Relaxed structures from a DFT study of interstitial N in GaN (P63mc)

They can include metastable forms and reference structures, such as a clean host or a free molecule. Learned potentials proposed many of the starting structures, and made any amorphous part.

A periodic cell (Ga150N151, charge +1, net moment 2 μB), relaxed in DD-r2SCAN (18.4% exact exchange):
301
Lattice="15.8551 0 0 -7.9275 13.7309 0 0 0 15.4707" pbc="T T T"
Ga -0.002 1.832 0.003
Ga 3.166 1.826 0.005
Ga 6.339 1.828 -0.001
Ga 9.509 1.829 0.003
Ga 12.683 1.832 0.002
Ga -1.588 4.577 0.002
Ga 1.577 4.576 0.007
Ga 4.745 4.55 0.039
Ga 7.924 4.567 0.009
Ga 11.102 4.575 -0.001
Ga -3.172 7.327 0.003
Ga -0.017 7.328 0.009
Ga 3.127 7.34 0.048
Ga 9.52 7.331 0.009
Ga -4.756 10.073 -0.001
Ga -1.593 10.074 0
Ga 1.569 10.079 0.005
Ga 4.72 10.099 0.048
Ga 7.945 10.092 0.039
Ga -6.341 12.822 0.005
Ga -3.175 12.817 0.001
Ga -0.008 12.819 0
Ga 3.158 12.827 0.009
Ga 6.338 12.823 0.007
N -0.001 1.831 1.946
N 3.168 1.831 1.946
N 6.339 1.83 1.941
N 9.51 1.831 1.943
N 12.683 1.831 1.944
N -1.586 4.578 1.944
N 1.583 4.578 1.949
N 7.925 4.579 1.944
N 11.099 4.576 1.939
N -3.173 7.326 1.943
N -0.006 7.326 1.949
N 6.338 7.325 1.927
N 9.51 7.324 1.944
N -4.758 10.071 1.941
N -1.59 10.072 1.944
N 1.577 10.074 1.947
N -6.344 12.817 1.946
N -3.175 12.817 1.944
N -0.005 12.818 1.944
N 3.165 12.819 1.949
N 6.34 12.817 1.949
N 4.752 4.571 1.967
N 3.157 7.33 1.975
N 4.743 10.077 1.975
N 7.93 10.076 1.967
Ga 1.583 0.916 2.583
Ga 4.754 0.915 2.58
Ga 7.924 0.915 2.578
Ga 11.097 0.919 2.58
Ga 14.268 0.918 2.581
Ga -0.003 3.661 2.581
Ga 3.162 3.657 2.589
Ga 6.341 3.655 2.581
Ga 9.517 3.66 2.572
Ga 12.685 3.661 2.577
Ga -1.59 6.407 2.58
Ga 1.572 6.405 2.592
Ga 4.753 6.41 2.579
Ga 7.922 6.411 2.575
Ga 11.101 6.405 2.572
Ga -3.173 9.156 2.578
Ga -0.007 9.157 2.583
Ga 3.155 9.163 2.599
Ga 6.338 9.156 2.579
Ga 9.518 9.158 2.581
Ga -4.758 11.902 2.58
Ga -1.589 11.902 2.579
Ga 1.579 11.904 2.583
Ga 4.752 11.913 2.592
Ga 7.927 11.91 2.589
N 1.585 0.915 4.526
N 4.755 0.915 4.524
N 7.926 0.915 4.521
N 11.1 0.915 4.522
N 14.27 0.915 4.524
N 0 3.66 4.524
N 3.167 3.659 4.528
N 6.34 3.656 4.518
N 9.519 3.657 4.512
N 12.687 3.66 4.519
N -1.585 6.407 4.522
N 1.581 6.405 4.531
N 4.756 6.409 4.526
N 7.928 6.407 4.52
N 11.105 6.404 4.512
N -3.172 9.155 4.521
N -0.002 9.155 4.526
N 3.164 9.158 4.535
N 6.341 9.153 4.526
N 9.517 9.158 4.518
N -4.758 11.901 4.524
N -1.587 11.901 4.522
N 1.583 11.901 4.526
N 4.756 11.905 4.53
N 7.927 11.905 4.528
Ga 4.755 4.571 5.147
Ga 7.931 4.563 5.133
Ga 11.103 4.574 5.148
Ga 9.527 7.327 5.133
Ga 7.932 10.073 5.147
Ga 0 1.831 5.158
Ga 3.17 1.828 5.16
Ga 6.341 1.826 5.157
Ga 9.514 1.827 5.152
Ga 12.685 1.83 5.155
Ga -1.585 4.576 5.155
Ga 1.582 4.575 5.162
Ga -3.168 7.324 5.152
Ga -0.003 7.325 5.159
Ga 3.164 7.325 5.152
Ga 6.342 7.323 5.153
Ga -4.753 10.072 5.157
Ga -1.588 10.071 5.157
Ga 1.578 10.073 5.164
Ga 4.751 10.074 5.152
Ga -6.341 12.817 5.16
Ga -3.172 12.816 5.156
Ga -0.003 12.816 5.157
Ga 3.168 12.817 5.159
Ga 6.342 12.819 5.162
N 0.001 1.83 7.102
N 3.172 1.829 7.105
N 6.342 1.828 7.102
N 9.516 1.821 7.095
N 12.687 1.828 7.099
N 7.936 4.548 7.07
N -1.581 4.575 7.099
N 1.588 4.576 7.106
N 4.757 4.567 7.093
N 11.105 4.573 7.092
N -3.161 7.325 7.095
N 0.001 7.325 7.102
N 3.165 7.326 7.097
N 6.352 7.317 7.113
N 9.542 7.33 7.07
N -4.755 10.07 7.102
N -1.586 10.071 7.101
N 1.584 10.07 7.107
N 4.75 10.073 7.097
N 7.936 10.073 7.093
N -6.341 12.815 7.105
N -3.171 12.815 7.101
N -0.001 12.815 7.101
N 3.17 12.813 7.102
N 6.344 12.814 7.106
Ga 7.98 6.377 7.646
Ga 1.586 0.915 7.735
Ga 4.757 0.913 7.734
Ga 7.928 0.913 7.732
Ga 11.103 0.912 7.729
Ga 14.272 0.915 7.735
Ga 9.526 3.648 7.721
Ga 0.001 3.659 7.735
Ga 3.17 3.657 7.736
Ga 6.345 3.657 7.726
Ga 12.69 3.658 7.73
Ga -1.581 6.405 7.729
Ga 1.581 6.406 7.733
Ga 4.736 6.394 7.694
Ga 11.116 6.403 7.721
Ga -3.169 9.154 7.732
Ga -0.003 9.155 7.735
Ga 3.167 9.156 7.734
Ga 6.343 9.178 7.694
Ga 9.518 9.153 7.726
Ga -4.754 11.9 7.734
Ga -1.587 11.9 7.733
Ga 1.583 11.902 7.735
Ga 4.755 11.905 7.733
Ga 7.931 11.902 7.736
N 8.014 6.358 9.572
N 1.587 0.914 9.68
N 4.758 0.916 9.68
N 7.927 0.916 9.678
N 11.106 0.91 9.673
N 14.274 0.911 9.68
N 9.534 3.644 9.666
N 0.006 3.659 9.68
N 3.177 3.666 9.685
N 6.345 3.668 9.679
N 12.695 3.655 9.675
N -1.577 6.403 9.673
N 1.588 6.407 9.679
N 4.751 6.406 9.656
N 11.124 6.398 9.666
N 9.509 9.147 9.679
N -3.172 9.153 9.678
N -0.002 9.155 9.68
N 3.17 9.154 9.686
N 6.341 9.16 9.656
N -4.757 11.898 9.68
N -1.588 11.901 9.678
N 1.583 11.901 9.68
N 4.758 11.898 9.679
N 7.927 11.892 9.685
Ga 6.408 7.285 9.971
Ga 0.002 1.829 10.312
Ga 3.172 1.829 10.308
Ga 6.343 1.831 10.311
Ga 9.521 1.818 10.303
Ga 12.689 1.826 10.309
Ga -1.58 4.575 10.309
Ga 1.586 4.577 10.313
Ga 4.761 4.581 10.311
Ga 7.953 4.553 10.284
Ga 11.113 4.568 10.303
Ga -3.156 7.323 10.303
Ga -0.002 7.325 10.307
Ga 3.164 7.327 10.311
Ga 9.546 7.313 10.284
Ga -4.756 10.068 10.311
Ga -1.589 10.072 10.311
Ga 1.578 10.073 10.315
Ga 4.749 10.073 10.311
Ga 7.926 10.063 10.311
Ga -6.34 12.815 10.308
Ga -3.172 12.816 10.312
Ga -0.005 12.816 10.311
Ga 3.168 12.815 10.307
Ga 6.342 12.815 10.313
N 6.772 7.075 11.884
N 9.517 1.807 12.248
N 7.973 4.504 12.239
N -3.148 7.331 12.248
N 9.599 7.32 12.239
N 0.002 1.829 12.257
N 3.169 1.826 12.254
N 6.335 1.841 12.258
N 12.686 1.827 12.256
N -1.581 4.577 12.256
N 1.581 4.578 12.262
N 4.748 4.59 12.268
N 11.113 4.568 12.253
N -0.031 7.335 12.251
N 3.074 7.337 12.261
N -4.769 10.069 12.258
N -1.597 10.077 12.256
N 1.566 10.081 12.26
N 4.696 10.146 12.261
N 7.912 10.07 12.268
N -6.339 12.819 12.254
N -3.176 12.818 12.257
N -0.013 12.821 12.256
N 3.145 12.836 12.251
N 6.339 12.818 12.262
N 5.879 7.59 12.599
Ga 1.584 0.916 12.892
Ga 4.756 0.914 12.892
Ga 7.921 0.916 12.889
Ga 11.099 0.919 12.893
Ga 14.273 0.921 12.893
Ga 3.152 3.636 12.896
Ga 9.555 3.607 12.89
Ga -0.004 3.656 12.893
Ga 6.346 3.665 12.899
Ga 12.698 3.653 12.89
Ga 8.195 6.253 12.927
Ga -1.589 6.405 12.893
Ga 1.509 6.407 12.899
Ga 11.166 6.398 12.89
Ga 9.512 9.148 12.899
Ga -3.175 9.159 12.889
Ga -0.018 9.162 12.892
Ga 3.138 9.172 12.905
Ga -4.756 11.901 12.892
Ga -1.593 11.904 12.892
Ga 1.569 11.911 12.892
Ga 7.94 11.929 12.896
Ga 4.719 11.966 12.899
Ga 4.472 6.313 13.025
Ga 6.281 9.447 13.025
N 1.583 0.917 14.836
N 4.753 0.918 14.836
N 7.924 0.92 14.833
N 11.096 0.922 14.837
N 14.268 0.918 14.837
N -0.003 3.661 14.837
N 3.164 3.659 14.839
N 6.336 3.668 14.84
N 9.512 3.663 14.833
N 12.685 3.661 14.833
N -1.593 6.407 14.837
N 1.567 6.409 14.844
N 7.924 6.41 14.813
N 11.097 6.407 14.833
N -3.177 9.154 14.833
N -0.009 9.156 14.837
N 3.163 9.158 14.849
N 9.504 9.156 14.84
N -4.761 11.902 14.836
N -1.591 11.903 14.836
N 1.579 11.906 14.837
N 4.746 11.915 14.844
N 7.926 11.907 14.839
N 4.704 6.39 14.91
N 6.331 9.207 14.91
Ga 6.323 7.334 15.448

A periodic cell (Ga150N151, net moment 1 μB), relaxed in DD-r2SCAN (18.4% exact exchange):
301
Lattice="15.8551 0 0 -7.9275 13.7309 0 0 0 15.4707" pbc="T T T"
Ga -0.001 1.831 0.003
Ga 3.165 1.826 0.004
Ga 9.511 1.828 0.004
Ga 12.684 1.831 0.002
Ga -1.586 4.576 0.002
Ga 1.579 4.578 0.005
Ga 4.738 4.551 0.037
Ga 7.931 4.569 0.001
Ga -3.17 7.326 0.004
Ga -0.019 7.328 0.009
Ga 9.522 7.324 0.001
Ga -1.594 10.074 0
Ga 1.57 10.078 0.002
Ga 7.941 10.098 0.037
Ga -6.341 12.823 0.004
Ga -3.175 12.818 0.001
Ga -0.009 12.82 0
Ga 3.157 12.83 0.009
Ga 6.338 12.82 0.005
Ga 3.117 7.338 0.051
Ga 4.717 10.108 0.051
N -0.001 1.831 1.947
N 3.167 1.83 1.948
N 6.339 1.829 1.941
N 9.51 1.83 1.945
N 12.683 1.83 1.946
N -1.586 4.578 1.946
N 1.582 4.578 1.949
N 7.927 4.574 1.939
N 11.101 4.575 1.94
N -3.172 7.326 1.945
N 6.339 7.324 1.86
N 9.515 7.325 1.939
N -4.756 10.072 1.941
N -1.591 10.073 1.944
N 1.573 10.076 1.947
N -6.344 12.819 1.948
N -3.175 12.818 1.946
N -0.006 12.818 1.944
N 6.339 12.817 1.949
N 4.751 4.565 1.969
N -0.008 7.326 1.952
N 3.148 7.335 1.98
N 4.734 10.082 1.98
N 7.936 10.079 1.969
N 3.164 12.821 1.952
Ga 4.767 6.42 2.543
Ga 7.906 6.42 2.541
Ga 6.337 9.138 2.543
Ga 1.584 0.916 2.584
Ga 4.754 0.917 2.58
Ga 7.924 0.916 2.578
Ga 11.096 0.919 2.581
Ga 14.269 0.917 2.581
Ga -0.002 3.661 2.581
Ga 3.164 3.659 2.589
Ga 6.342 3.657 2.578
Ga 9.514 3.663 2.571
Ga 12.685 3.661 2.577
Ga -1.59 6.408 2.581
Ga 1.573 6.406 2.593
Ga 11.098 6.406 2.571
Ga -3.174 9.156 2.578
Ga -0.008 9.158 2.582
Ga 3.153 9.164 2.599
Ga 9.517 9.155 2.578
Ga -4.759 11.901 2.58
Ga -1.59 11.903 2.579
Ga 1.578 11.905 2.582
Ga 4.752 11.911 2.593
Ga 7.926 11.907 2.589
N 1.585 0.915 4.528
N 4.755 0.916 4.524
N 7.925 0.915 4.522
N 11.099 0.915 4.524
N 14.271 0.916 4.525
N 0 3.66 4.525
N 3.166 3.66 4.53
N 6.341 3.656 4.517
N 9.519 3.658 4.512
N 12.687 3.659 4.52
N -1.585 6.407 4.524
N 1.579 6.405 4.532
N 4.757 6.411 4.504
N 7.926 6.408 4.5
N 11.105 6.404 4.512
N -3.172 9.155 4.522
N -0.004 9.156 4.526
N 3.162 9.159 4.536
N 6.34 9.151 4.504
N 9.517 9.157 4.517
N -4.758 11.901 4.524
N -1.588 11.901 4.524
N 1.582 11.902 4.526
N 4.756 11.907 4.532
N 7.927 11.905 4.53
Ga 4.757 4.579 5.14
Ga 7.93 4.572 5.128
Ga 11.102 4.575 5.147
Ga 3.171 7.323 5.145
Ga 6.342 7.323 5.138
Ga 9.518 7.323 5.128
Ga 4.757 10.07 5.145
Ga 7.925 10.067 5.14
Ga 0 1.83 5.159
Ga 3.171 1.83 5.161
Ga 6.341 1.83 5.157
Ga 9.513 1.829 5.152
Ga 12.685 1.83 5.156
Ga -1.585 4.576 5.156
Ga 1.583 4.575 5.163
Ga -3.17 7.324 5.152
Ga -0.003 7.325 5.16
Ga -4.757 10.07 5.157
Ga -1.589 10.071 5.158
Ga 1.579 10.073 5.164
Ga -6.342 12.816 5.161
Ga -3.173 12.816 5.157
Ga -0.003 12.817 5.158
Ga 3.168 12.817 5.16
Ga 6.342 12.818 5.163
N 0.002 1.829 7.104
N 3.172 1.831 7.106
N 6.341 1.83 7.102
N 9.516 1.822 7.095
N 12.688 1.828 7.1
N -1.581 4.575 7.1
N 1.588 4.575 7.106
N 4.758 4.573 7.088
N 7.935 4.554 7.067
N 11.106 4.572 7.09
N -3.163 7.324 7.095
N 0.001 7.326 7.102
N 3.168 7.325 7.091
N 6.351 7.318 7.093
N 9.537 7.328 7.067
N -4.756 10.07 7.102
N -1.587 10.071 7.102
N 1.582 10.071 7.107
N 4.753 10.071 7.091
N 7.931 10.069 7.088
N -6.342 12.814 7.106
N -3.173 12.816 7.102
N -0.002 12.816 7.102
N 3.169 12.813 7.102
N 6.344 12.814 7.106
Ga 1.587 0.914 7.737
Ga 4.757 0.915 7.736
Ga 7.928 0.916 7.733
Ga 11.102 0.913 7.731
Ga 14.272 0.913 7.737
Ga 0.003 3.66 7.737
Ga 3.175 3.662 7.736
Ga 6.345 3.663 7.725
Ga 9.523 3.653 7.72
Ga 12.69 3.658 7.731
Ga -1.582 6.406 7.73
Ga 1.585 6.408 7.731
Ga 4.747 6.402 7.704
Ga 7.967 6.385 7.663
Ga 11.111 6.403 7.72
Ga -3.171 9.153 7.733
Ga -0.003 9.155 7.737
Ga 3.17 9.154 7.73
Ga 6.342 9.164 7.704
Ga 9.513 9.15 7.725
Ga -4.756 11.899 7.736
Ga -1.587 11.901 7.735
Ga 1.583 11.901 7.737
Ga 4.756 11.9 7.732
Ga 7.929 11.896 7.737
N 8.007 6.361 9.579
N 1.588 0.913 9.681
N 4.758 0.917 9.681
N 7.926 0.917 9.678
N 11.107 0.91 9.673
N 14.275 0.91 9.681
N 9.536 3.643 9.662
N 0.007 3.658 9.681
N 3.179 3.667 9.685
N 6.344 3.669 9.676
N 12.697 3.654 9.675
N -1.577 6.403 9.673
N 1.585 6.407 9.675
N 4.748 6.411 9.655
N 11.126 6.397 9.662
N 9.507 9.148 9.676
N -3.174 9.153 9.678
N -0.004 9.156 9.681
N 3.167 9.156 9.679
N 6.335 9.159 9.656
N -4.757 11.898 9.681
N -1.589 11.902 9.679
N 1.581 11.902 9.681
N 4.757 11.9 9.675
N 7.927 11.89 9.685
Ga 6.4 7.289 10.09
Ga 0.003 1.829 10.314
Ga 3.173 1.833 10.311
Ga 6.342 1.836 10.313
Ga 9.522 1.819 10.305
Ga 12.689 1.825 10.311
Ga -1.578 4.575 10.311
Ga 1.589 4.579 10.314
Ga 4.763 4.592 10.319
Ga 7.953 4.558 10.288
Ga 11.112 4.569 10.304
Ga -3.157 7.321 10.305
Ga 0 7.325 10.308
Ga 3.165 7.328 10.311
Ga 9.542 7.31 10.288
Ga -4.762 10.066 10.313
Ga -1.59 10.072 10.313
Ga 1.58 10.072 10.316
Ga 4.75 10.072 10.311
Ga 7.918 10.055 10.319
Ga -6.343 12.812 10.311
Ga -3.173 12.817 10.314
Ga -0.005 12.818 10.313
Ga 3.17 12.814 10.308
Ga 6.342 12.811 10.314
N 6.801 7.058 11.92
N 9.524 1.797 12.248
N 7.989 4.473 12.235
N -3.136 7.33 12.248
N 9.634 7.321 12.235
N 0.003 1.829 12.258
N 3.17 1.83 12.256
N 6.334 1.841 12.259
N 12.69 1.824 12.257
N -1.577 4.575 12.257
N 1.582 4.577 12.262
N 4.75 4.602 12.271
N 11.121 4.564 12.253
N -0.027 7.334 12.252
N 3.069 7.339 12.251
N -4.769 10.071 12.259
N -1.597 10.078 12.257
N 1.566 10.081 12.261
N 4.692 10.149 12.251
N 7.902 10.062 12.271
N -6.342 12.816 12.256
N -3.178 12.819 12.258
N -0.013 12.821 12.257
N 3.148 12.833 12.252
N 6.34 12.817 12.262
Ga 1.586 0.914 12.893
Ga 4.755 0.918 12.892
Ga 7.922 0.919 12.888
Ga 11.103 0.913 12.894
Ga 14.276 0.916 12.895
Ga 3.164 3.65 12.896
Ga 9.561 3.601 12.892
Ga 0.002 3.655 12.895
Ga 6.349 3.676 12.895
Ga 12.702 3.651 12.89
Ga 8.191 6.256 12.892
Ga -1.582 6.405 12.894
Ga 1.521 6.409 12.899
Ga 11.175 6.396 12.892
N 5.997 7.522 12.888
Ga 9.504 9.14 12.895
Ga -3.177 9.157 12.888
Ga -0.015 9.161 12.892
Ga 3.149 9.166 12.899
Ga -4.759 11.9 12.892
Ga -1.594 11.905 12.892
Ga 1.572 11.909 12.892
Ga 7.934 11.912 12.896
Ga 4.723 11.955 12.899
Ga 4.519 6.366 13.016
Ga 6.26 9.38 13.017
N 1.583 0.916 14.837
N 4.753 0.917 14.837
N 7.924 0.919 14.834
N 11.097 0.922 14.838
N 14.27 0.918 14.839
N 3.158 3.65 14.84
N -0.003 3.66 14.839
N 6.335 3.669 14.839
N 9.522 3.652 14.835
N 12.689 3.659 14.835
N -1.593 6.405 14.838
N 1.554 6.409 14.845
N 7.969 6.384 14.8
N 11.111 6.404 14.836
N -3.177 9.155 14.834
N -0.011 9.157 14.838
N 3.16 9.16 14.848
N 9.503 9.156 14.839
N -4.76 11.902 14.837
N -1.592 11.903 14.837
N 1.577 11.908 14.838
N 4.739 11.926 14.845
N 7.931 11.916 14.84
N 4.651 6.367 14.932
N 6.324 9.265 14.932
Ga 6.32 7.335 15.276
Ga 6.339 1.833 15.468
Ga 11.104 4.574 15.468
Ga -4.76 10.07 15.468

A periodic cell (Ga150N151, charge -1), relaxed in DD-r2SCAN (18.4% exact exchange):
301
Lattice="15.8551 0 0 -7.9275 13.7309 0 0 0 15.4707" pbc="T T T"
Ga 0.001 1.83 0.003
Ga 3.165 1.824 0.004
Ga 9.512 1.829 0.004
Ga 12.686 1.83 0.002
Ga 4.736 4.548 0.038
Ga -1.584 4.576 0.002
Ga 1.582 4.578 0.003
Ga -3.17 7.325 0.004
Ga -0.02 7.327 0.008
Ga 3.117 7.334 0.049
Ga -1.594 10.073 -0.002
Ga 4.72 10.11 0.049
Ga 7.943 10.101 0.038
Ga -6.339 12.823 0.004
Ga -3.175 12.817 0
Ga -0.008 12.821 -0.002
Ga 3.157 12.83 0.008
Ga 6.339 12.818 0.003
N 6.338 7.325 1.841
N 0 1.831 1.949
N 6.34 1.827 1.939
N 9.51 1.829 1.947
N 12.684 1.83 1.947
N -1.585 4.577 1.947
N 1.582 4.578 1.95
N 7.928 4.573 1.932
N 11.103 4.574 1.941
N -3.171 7.326 1.947
N 9.516 7.324 1.932
N -4.755 10.072 1.939
N -1.591 10.073 1.944
N 1.571 10.077 1.945
N -3.175 12.817 1.946
N -0.006 12.818 1.944
N 6.34 12.818 1.95
N 3.167 1.828 1.95
N 4.751 4.558 1.972
N -0.01 7.327 1.952
N 3.143 7.338 1.981
N 4.729 10.086 1.981
N 7.941 10.083 1.972
N -6.342 12.82 1.95
N 3.163 12.822 1.952
Ga 4.774 6.424 2.522
Ga 7.897 6.425 2.523
Ga 6.337 9.13 2.522
Ga 1.585 0.915 2.585
Ga 4.755 0.917 2.579
Ga 7.923 0.917 2.577
Ga 11.096 0.919 2.582
Ga 14.269 0.916 2.581
Ga -0.001 3.661 2.581
Ga 3.165 3.659 2.589
Ga 6.345 3.659 2.573
Ga 9.512 3.665 2.566
Ga 12.685 3.661 2.578
Ga -1.591 6.408 2.582
Ga 1.574 6.406 2.592
Ga 11.094 6.407 2.566
Ga -3.175 9.156 2.577
Ga -0.008 9.158 2.58
Ga 3.153 9.164 2.596
Ga 9.516 9.153 2.573
Ga -4.759 11.9 2.579
Ga -1.59 11.902 2.579
Ga 1.578 11.904 2.58
Ga 4.752 11.911 2.592
Ga 7.927 11.906 2.589
N 1.586 0.915 4.53
N 4.755 0.916 4.525
N 7.925 0.916 4.522
N 11.099 0.916 4.525
N 14.271 0.916 4.526
N 0 3.66 4.526
N 3.165 3.659 4.53
N 6.342 3.656 4.514
N 9.519 3.658 4.509
N 12.687 3.659 4.521
N -1.587 6.407 4.525
N 1.576 6.404 4.532
N 4.755 6.41 4.493
N 7.927 6.408 4.488
N 11.104 6.404 4.509
N -3.173 9.156 4.522
N -0.005 9.156 4.525
N 3.159 9.16 4.533
N 6.339 9.153 4.493
N 9.518 9.157 4.514
N -4.758 11.9 4.525
N -1.588 11.902 4.524
N 1.581 11.903 4.525
N 4.755 11.909 4.532
N 7.927 11.906 4.53
Ga 4.758 4.583 5.135
Ga 7.929 4.576 5.123
Ga 11.1 4.576 5.147
Ga 3.173 7.322 5.139
Ga 6.341 7.324 5.126
Ga 9.515 7.322 5.123
Ga 4.758 10.068 5.139
Ga 7.922 10.064 5.135
Ga 0 1.83 5.161
Ga 3.171 1.832 5.164
Ga 6.341 1.833 5.158
Ga 9.512 1.832 5.152
Ga 12.685 1.83 5.157
Ga -1.585 4.576 5.157
Ga 1.584 4.575 5.163
Ga -3.173 7.323 5.152
Ga -0.003 7.325 5.16
Ga -4.759 10.069 5.158
Ga -1.59 10.071 5.159
Ga 1.579 10.073 5.164
Ga -6.343 12.814 5.164
Ga -3.174 12.817 5.159
Ga -0.004 12.818 5.159
Ga 3.167 12.817 5.16
Ga 6.343 12.817 5.163
N 0.002 1.829 7.105
N 3.172 1.832 7.107
N 6.341 1.831 7.102
N 9.515 1.824 7.094
N 12.688 1.828 7.1
N -1.581 4.575 7.1
N 1.588 4.575 7.105
N 4.758 4.575 7.081
N 7.934 4.554 7.06
N 11.105 4.573 7.089
N -3.164 7.324 7.094
N -0.001 7.326 7.101
N 3.165 7.327 7.083
N 6.35 7.318 7.075
N 9.536 7.328 7.06
N -4.758 10.069 7.102
N -1.589 10.071 7.103
N 1.579 10.073 7.105
N 4.75 10.072 7.083
N 7.93 10.068 7.081
N -6.343 12.814 7.107
N -3.173 12.817 7.103
N -0.004 12.817 7.103
N 3.168 12.814 7.101
N 6.345 12.814 7.105
Ga 1.587 0.914 7.74
Ga 4.758 0.917 7.739
Ga 7.927 0.918 7.735
Ga 11.101 0.914 7.732
Ga 14.272 0.912 7.739
Ga 0.004 3.66 7.739
Ga 3.18 3.667 7.74
Ga 6.345 3.669 7.727
Ga 9.518 3.657 7.724
Ga 12.688 3.659 7.733
Ga -1.583 6.406 7.732
Ga 1.587 6.409 7.73
Ga 4.751 6.408 7.705
Ga 7.96 6.389 7.663
Ga 11.105 6.405 7.724
Ga 9.508 9.147 7.727
Ga -3.174 9.152 7.735
Ga -0.003 9.156 7.738
Ga 3.17 9.154 7.727
Ga 6.339 9.158 7.705
Ga -4.757 11.898 7.739
Ga -1.588 11.901 7.737
Ga 1.582 11.902 7.738
Ga 4.756 11.897 7.73
Ga 7.927 11.89 7.74
N 4.74 6.418 9.639
N 8.014 6.357 9.564
N 6.325 9.162 9.639
N 1.59 0.913 9.683
N 4.759 0.917 9.682
N 7.926 0.919 9.679
N 11.106 0.911 9.673
N 14.277 0.91 9.682
N 9.534 3.644 9.662
N 0.008 3.658 9.682
N 3.184 3.67 9.686
N 6.343 3.672 9.674
N 12.698 3.653 9.676
N -1.578 6.403 9.673
N 1.58 6.407 9.671
N 11.124 6.398 9.662
N 9.504 9.147 9.674
N -3.175 9.153 9.679
N -0.006 9.157 9.681
N 3.162 9.159 9.673
N -4.757 11.897 9.682
N -1.589 11.902 9.68
N 1.58 11.903 9.681
N 4.754 11.904 9.671
N 7.926 11.884 9.686
Ga 6.41 7.284 10.156
Ga 0.005 1.828 10.315
Ga 3.175 1.838 10.313
Ga 6.342 1.844 10.315
Ga 9.521 1.825 10.308
Ga 12.69 1.825 10.312
Ga -1.578 4.575 10.312
Ga 1.593 4.58 10.314
Ga 4.772 4.613 10.326
Ga 7.947 4.573 10.301
Ga 11.109 4.571 10.305
Ga -3.162 7.319 10.308
Ga 0 7.324 10.31
Ga 3.168 7.327 10.307
Ga 9.526 7.308 10.301
Ga 7.904 10.037 10.326
Ga -4.768 10.062 10.315
Ga -1.592 10.071 10.315
Ga 1.582 10.071 10.318
Ga 4.752 10.069 10.307
Ga -6.346 12.808 10.313
Ga -3.175 12.817 10.316
Ga -0.005 12.82 10.315
Ga 3.17 12.815 10.31
Ga 6.343 12.807 10.314
N 6.817 7.048 11.899
N 9.531 1.79 12.25
N 8.013 4.45 12.237
N -3.127 7.327 12.25
N 3.061 7.336 12.242
N 9.666 7.313 12.237
N 4.69 10.158 12.242
N 0.005 1.828 12.26
N 3.17 1.829 12.257
N 6.335 1.842 12.259
N 12.694 1.821 12.258
N -1.572 4.573 12.258
N 1.582 4.575 12.262
N 4.745 4.596 12.273
N 11.133 4.557 12.254
N -0.026 7.333 12.252
N -4.77 10.069 12.259
N -1.597 10.077 12.258
N 1.567 10.08 12.262
N 7.905 10.069 12.273
N -6.342 12.817 12.257
N -3.178 12.819 12.26
N -0.013 12.821 12.258
N 3.149 12.833 12.252
N 6.342 12.819 12.262
Ga 8.155 6.276 12.845
Ga 1.589 0.913 12.893
Ga 4.758 0.921 12.892
Ga 7.923 0.923 12.886
Ga 11.106 0.91 12.895
Ga 14.278 0.913 12.895
Ga 9.569 3.599 12.895
Ga 12.707 3.648 12.891
Ga 0.006 3.655 12.895
Ga 3.169 3.654 12.898
Ga 6.357 3.692 12.885
Ga -1.577 6.404 12.895
Ga 1.528 6.409 12.897
Ga 11.181 6.39 12.895
N 5.964 7.541 12.948
Ga 9.494 9.125 12.885
Ga -3.18 9.153 12.886
Ga -0.012 9.16 12.89
Ga 3.163 9.158 12.892
Ga -4.761 11.896 12.892
Ga -1.594 11.904 12.891
Ga 1.574 11.907 12.89
Ga 4.727 11.949 12.897
Ga 7.933 11.905 12.898
Ga 4.548 6.379 13.006
Ga 6.263 9.348 13.006
N 1.584 0.916 14.838
N 4.754 0.916 14.838
N 7.925 0.918 14.834
N 11.098 0.923 14.84
N 14.271 0.918 14.84
N 3.154 3.642 14.843
N 9.528 3.648 14.84
N -0.002 3.658 14.84
N 6.336 3.668 14.835
N 12.692 3.657 14.837
N -1.592 6.404 14.84
N 1.547 6.408 14.844
N 7.979 6.378 14.781
N 11.117 6.401 14.84
N -3.175 9.154 14.834
N -0.011 9.157 14.838
N 3.161 9.159 14.845
N 9.504 9.156 14.835
N -4.758 11.902 14.838
N -1.591 11.903 14.837
N 1.577 11.908 14.838
N 4.737 11.933 14.844
N 7.936 11.924 14.842
N 4.626 6.347 14.949
N 6.329 9.297 14.949
Ga 6.309 7.342 15.163
Ga 6.341 1.837 15.463
Ga 7.932 4.577 15.457
Ga 11.105 4.573 15.468
Ga 9.515 7.319 15.457
Ga -4.763 10.067 15.463
Ga 1.575 10.075 15.468
